Relaxed structures: Fm-3m TiN(100) on Fd-3m Si(100)

9 cells of TiN(100) on 5 of Si(100), with [01-1] along [01-3]; the film is strained by −4.4% and −4.4% in the plane and +1.6% along its normal. The learned potential PET-MAD placed the film on the substrate, for up to three pairs of terminations. DFT then relaxed up to 6 Å on each side of the interface, with the rest of the substrate held and the rest of the film rigid, and the same atoms of each slab alone.

The interface (10 H, 54 N, 85 Si and 54 Ti atoms), relaxed in r2SCAN+rVV10:
203
Lattice="3.8403 7.6806 0 -7.6806 3.8403 0 0 0 50.4" pbc="T T F"
H -1.918 1.659 7.001
H -5.758 5.5 7.001
H -1.918 5.5 7.001
H 1.923 5.5 7.001
H -1.918 9.34 7.001
H -5.766 3.691 8.151
H -1.926 3.691 8.151
H -5.766 7.531 8.151
H -1.926 7.531 8.151
H 1.915 7.531 8.151
Si -1.92 2.223 8.374
Si -5.761 6.063 8.374
Si -1.92 6.063 8.374
Si 1.92 6.063 8.374
Si -1.92 9.904 8.374
Si -0.001 1.895 9.666
Si -3.842 5.736 9.666
Si -0.001 5.736 9.666
Si -3.842 9.576 9.666
Si -0.001 9.576 9.666
Si -3.84 3.818 11.022
Si 0 3.818 11.022
Si -3.84 7.658 11.022
Si 0 7.658 11.022
Si -3.84 11.498 11.022
Si -5.761 3.842 12.378
Si -1.921 3.842 12.378
Si 1.92 3.842 12.378
Si -1.921 7.683 12.378
Si 1.92 7.683 12.378
Si -1.92 1.92 13.733
Si -5.76 5.76 13.733
Si -1.92 5.76 13.733
Si 1.92 5.76 13.733
Si -1.92 9.601 13.733
Si -3.84 1.92 15.09
Si 0 1.92 15.09
Si -3.84 5.76 15.09
Si 0 5.76 15.09
Si -3.84 9.601 15.09
Si 0 0 16.448
Si -3.84 3.84 16.448
Si 0 3.84 16.448
Si -3.84 7.681 16.448
Si 0 7.681 16.448
Si -5.76 3.84 17.806
Si -1.92 3.84 17.806
Si 1.92 3.84 17.806
Si -1.92 7.681 17.806
Si 1.92 7.681 17.806
Si -1.92 1.92 19.164
Si -5.76 5.76 19.164
Si -1.92 5.76 19.164
Si 1.92 5.76 19.164
Si -1.92 9.601 19.164
Si -3.84 1.92 20.521
Si 0 1.92 20.521
Si -3.84 5.76 20.521
Si 0 5.76 20.521
Si -3.84 9.601 20.521
Si 0 0 21.879
Si -3.84 3.84 21.879
Si 0 3.84 21.879
Si -3.84 7.681 21.879
Si 0 7.681 21.879
Si -5.76 3.84 23.237
Si -1.92 3.84 23.237
Si 1.92 3.84 23.237
Si -1.92 7.681 23.237
Si 1.92 7.681 23.237
Si -1.92 1.92 24.595
Si -5.76 5.76 24.595
Si -1.92 5.76 24.595
Si 1.92 5.76 24.595
Si -1.92 9.601 24.595
Si -0.008 5.698 25.938
Si -3.836 5.815 25.947
Si -3.831 9.666 25.946
Si 0.001 1.916 25.979
Si -0.007 9.546 25.951
Si -3.836 3.841 27.214
Si -0.007 7.575 27.302
Si -3.828 7.778 27.297
Si -0.043 3.818 27.36
Si -7.659 3.864 27.38
Si 1.926 3.889 28.649
Si -2.012 3.828 28.688
Si -5.668 3.885 28.682
Si -1.924 7.644 28.704
Si 1.898 7.617 28.69
Si -1.131 9.595 29.796
Si -2.507 1.874 29.918
Si -2.706 5.736 29.909
Si -5.155 5.839 29.906
Si 1.894 5.735 30.065
Ti -4.359 2.524 32.169
Ti 0.778 6.384 32.276
Ti -3.082 5.156 32.446
Ti -5.646 6.393 32.433
Ti -1.824 1.327 32.493
N 0.11 1.938 32.524
Ti -4.399 9.001 32.496
N -2.459 3.253 32.599
N -4.989 4.445 32.581
N 1.385 4.474 32.62
N -1.12 5.782 32.609
N -3.743 7.082 32.572
N 2.663 7.098 32.615
Ti -1.814 7.698 32.576
N 0.111 8.315 32.569
N -2.465 9.627 32.574
Ti -6.915 3.856 32.662
Ti -0.522 3.865 32.66
N -1.816 7.699 34.641
N -1.799 1.313 34.671
Ti 0.123 1.947 34.744
N -4.374 2.574 34.706
Ti -2.496 3.22 34.744
N -6.934 3.858 34.664
N -0.536 3.86 34.67
Ti -4.981 4.489 34.746
N -3.074 5.153 34.67
Ti -1.146 5.797 34.722
N -5.654 6.412 34.678
N 0.747 6.425 34.703
Ti -3.763 7.056 34.736
Ti 2.635 7.058 34.746
Ti 0.125 8.348 34.742
N -4.358 8.989 34.653
Ti -2.425 9.619 34.73
Ti 1.405 4.51 34.765
Ti -1.825 1.303 36.842
Ti -6.922 3.864 36.813
Ti -0.52 3.86 36.825
Ti -1.803 7.704 36.829
Ti -4.384 8.978 36.845
N 0.108 1.937 36.908
Ti -4.364 2.577 36.889
N -2.443 3.225 36.901
N -5.009 4.498 36.896
N 1.39 4.499 36.905
Ti -3.096 5.143 36.853
N -1.172 5.78 36.902
Ti -5.639 6.419 36.856
Ti 0.757 6.421 36.884
N -3.72 7.064 36.901
N 2.678 7.065 36.903
N 0.109 8.339 36.895
N -2.453 9.621 36.9
N -1.806 1.298 39.007
Ti 0.113 1.939 39.036
N -4.366 2.578 39.007
Ti -2.447 3.22 39.036
N -6.926 3.858 39.007
N -0.526 3.858 39.007
Ti -5.007 4.5 39.036
Ti 1.394 4.5 39.036
N -3.086 5.138 39.007
Ti -1.167 5.78 39.036
N -5.646 6.418 39.007
N 0.754 6.418 39.007
Ti -3.727 7.06 39.036
Ti 2.674 7.06 39.036
N -1.806 7.698 39.007
Ti 0.113 8.34 39.036
N -4.366 8.978 39.007
Ti -2.447 9.62 39.036
Ti -1.809 1.297 41.146
Ti -4.37 2.578 41.146
Ti -6.93 3.858 41.146
Ti -0.529 3.858 41.146
Ti -3.089 5.138 41.146
Ti -5.65 6.418 41.146
Ti 0.751 6.418 41.146
Ti -1.809 7.698 41.146
Ti -4.37 8.978 41.146
N 0.112 1.937 41.166
N -2.448 3.217 41.166
N -5.008 4.497 41.166
N 1.392 4.497 41.166
N -1.168 5.777 41.166
N -3.728 7.057 41.166
N 2.672 7.057 41.166
N 0.112 8.337 41.166
N -2.448 9.617 41.166
Ti 0.112 1.938 43.189
Ti -2.448 3.218 43.189
Ti -5.008 4.498 43.189
Ti 1.392 4.498 43.189
Ti -1.168 5.778 43.189
Ti -3.728 7.058 43.189
Ti 2.672 7.058 43.189
Ti 0.112 8.338 43.189
Ti -2.448 9.619 43.189
N -1.808 1.299 43.423
N -4.368 2.579 43.423
N -6.928 3.859 43.423
N -0.528 3.859 43.423
N -3.088 5.139 43.423
N -5.648 6.419 43.423
N 0.752 6.419 43.423
N -1.808 7.699 43.423
N -4.368 8.979 43.423

The strained slab of Fm-3m TiN(100) alone (54 N and 54 Ti atoms), relaxed in r2SCAN+rVV10:
108
Lattice="3.8403 7.6806 0 -7.6806 3.8403 0 0 0 24" pbc="T T F"
N 0.212 1.742 6.548
N -2.348 3.022 6.548
N -4.908 4.302 6.548
N 1.492 4.302 6.548
N -1.068 5.582 6.548
N -3.628 6.863 6.549
N 2.773 6.863 6.549
N 0.212 8.143 6.548
N -2.348 9.423 6.548
Ti -1.708 1.102 6.766
Ti -4.268 2.382 6.766
Ti -6.828 3.662 6.766
Ti -0.428 3.662 6.766
Ti -2.988 4.942 6.766
Ti -5.548 6.223 6.766
Ti 0.852 6.223 6.766
Ti -1.708 7.503 6.766
Ti -4.268 8.783 6.766
N -1.708 1.102 8.753
N -4.268 2.382 8.753
N -6.828 3.663 8.753
N -0.428 3.662 8.753
N -2.988 4.943 8.753
N -5.548 6.223 8.753
N 0.852 6.223 8.753
N -1.708 7.503 8.753
N -4.268 8.783 8.753
Ti 0.212 1.742 8.856
Ti -2.348 3.022 8.856
Ti -4.908 4.303 8.856
Ti 1.493 4.303 8.856
Ti -1.068 5.582 8.856
Ti -3.628 6.863 8.856
Ti 2.773 6.863 8.856
Ti 0.213 8.143 8.856
Ti -2.348 9.423 8.856
Ti -1.708 1.102 10.885
Ti -4.268 2.382 10.885
Ti -6.828 3.662 10.885
Ti -0.428 3.662 10.885
Ti -2.988 4.942 10.885
Ti -5.548 6.222 10.885
Ti 0.853 6.222 10.885
Ti -1.708 7.502 10.885
Ti -4.268 8.783 10.885
N 0.213 1.742 10.976
N -2.348 3.022 10.976
N -4.908 4.302 10.976
N 1.493 4.302 10.976
N -1.067 5.582 10.976
N -3.628 6.863 10.976
N 2.773 6.863 10.976
N 0.212 8.143 10.976
N -2.348 9.423 10.976
N -1.707 1.101 13.061
Ti 0.212 1.743 13.09
N -4.267 2.381 13.061
Ti -2.348 3.023 13.09
N -6.827 3.661 13.061
N -0.427 3.661 13.061
Ti -4.908 4.303 13.09
Ti 1.492 4.303 13.09
N -2.987 4.941 13.061
Ti -1.068 5.583 13.09
N -5.547 6.221 13.061
N 0.853 6.221 13.061
Ti -3.628 6.863 13.09
Ti 2.773 6.863 13.09
N -1.707 7.502 13.061
Ti 0.212 8.143 13.09
N -4.267 8.782 13.061
Ti -2.348 9.423 13.09
Ti -1.71 1.101 15.2
N 0.211 1.74 15.22
Ti -4.271 2.381 15.2
N -2.349 3.02 15.22
Ti -6.831 3.661 15.2
Ti -0.43 3.661 15.2
N -4.909 4.3 15.22
N 1.491 4.3 15.22
Ti -2.991 4.941 15.2
N -1.069 5.58 15.22
Ti -5.551 6.221 15.2
Ti 0.85 6.221 15.2
N -3.629 6.861 15.22
N 2.771 6.861 15.22
Ti -1.71 7.501 15.2
N 0.211 8.141 15.22
Ti -4.271 8.781 15.2
N -2.349 9.421 15.22
Ti 0.211 1.741 17.243
Ti -2.349 3.021 17.243
Ti -4.91 4.301 17.243
Ti 1.491 4.302 17.243
Ti -1.069 5.582 17.243
Ti -3.629 6.862 17.243
Ti 2.771 6.862 17.243
Ti 0.211 8.142 17.243
Ti -2.349 9.422 17.243
N -1.709 1.102 17.477
N -4.269 2.382 17.477
N -6.83 3.662 17.477
N -0.429 3.662 17.477
N -2.989 4.942 17.477
N -5.549 6.223 17.477
N 0.851 6.223 17.477
N -1.709 7.503 17.477
N -4.269 8.783 17.477
